Relaxed surfaces of Cr18Si5BC5O36H15 (P3)

Miller indices refer to the conventional cell with roughly a = 8.4 Å, c = 14.3 Å. A slab's termination, or an adsorbate's site, needn't be the most stable one. Unless it was free, the lattice is the bulk crystal's, which may come from another functional.

A (0001) slab (1 B, 5 C, 18 Cr, 15 H, 36 O and 5 Si atoms), relaxed in r2SCAN+rVV10+U with the first 30 atoms held:
80
Lattice="8.4489 0 0 -4.2245 7.317 0 0 0 26.6368" pbc="T T F"
Cr 2.816 0 11.109
Cr -1.408 2.439 11.109
Cr 2.816 4.878 11.109
O -0.04 1.509 12.187
O 2.93 1.657 12.175
O 5.549 1.709 12.175
O 4.195 3.951 12.175
O -1.289 4.094 12.187
O 1.324 4.153 12.187
O -0.035 6.387 12.187
O 2.938 6.528 12.187
O -2.898 6.597 12.187
Cr 1.403 2.437 13.129
Cr -2.815 4.884 13.129
Cr 1.412 7.313 13.129
Cr 0 0 13.529
Cr 4.224 2.439 13.497
Cr 0 4.878 13.528
O 4.305 0.718 14.444
O 2.694 3.23 14.444
O 5.675 3.369 14.444
O 6.919 0.79 14.472
O 1.449 0.93 14.472
O 0.085 3.159 14.477
O 4.305 5.597 14.472
O -1.531 5.664 14.477
O 1.446 5.811 14.477
Cr 2.829 0.005 15.541
Cr 7.03 2.448 15.541
Cr 2.814 4.864 15.541
H 5.61 1.021 7.15
H 2.303 1.948 7.15
H 1.376 3.457 7.147
H 4.76 4.348 7.15
H -1.919 4.397 7.147
H 0.543 6.78 7.147
H 0.533 1.899 7.151
H -2.846 5.906 7.151
H 2.313 6.829 7.151
C 1.404 2.435 7.533
C -2.817 4.883 7.533
C 1.413 7.315 7.533
Si 5.634 -0.001 9.374
Si 1.407 2.438 9.374
Si -2.816 4.879 9.374
O 4.265 0.73 9.933
O 6.949 0.817 9.939
O 1.457 0.89 9.939
O 0.043 3.17 9.94
O 2.724 3.258 9.933
O 5.684 3.328 9.933
O 4.266 5.61 9.939
O -1.5 5.695 9.94
O 1.457 5.769 9.94
Cr 0 0 10.905
Cr 4.224 2.439 10.892
Cr 0 4.878 10.905
Cr 5.618 0.014 15.755
Cr 1.428 2.445 15.755
Cr 5.628 4.858 15.755
O 3.045 1.702 16.635
O 5.452 1.786 16.635
O 4.176 3.829 16.635
O -0.051 1.55 16.714
B 4.224 2.439 16.656
O -1.313 4.06 16.706
O 1.365 4.15 16.706
O -0.052 6.424 16.706
O 2.908 6.498 16.714
O -2.856 6.586 16.714
Si 0 0 17.28
Si 0 4.878 17.277
C 0 0 19.12
C 0 4.878 19.115
H 0.869 0.539 19.504
H 7.548 0.483 19.504
H 0.04 3.856 19.497
H -0.905 5.355 19.497
H 0.865 5.423 19.497
H 4.257 6.295 19.504
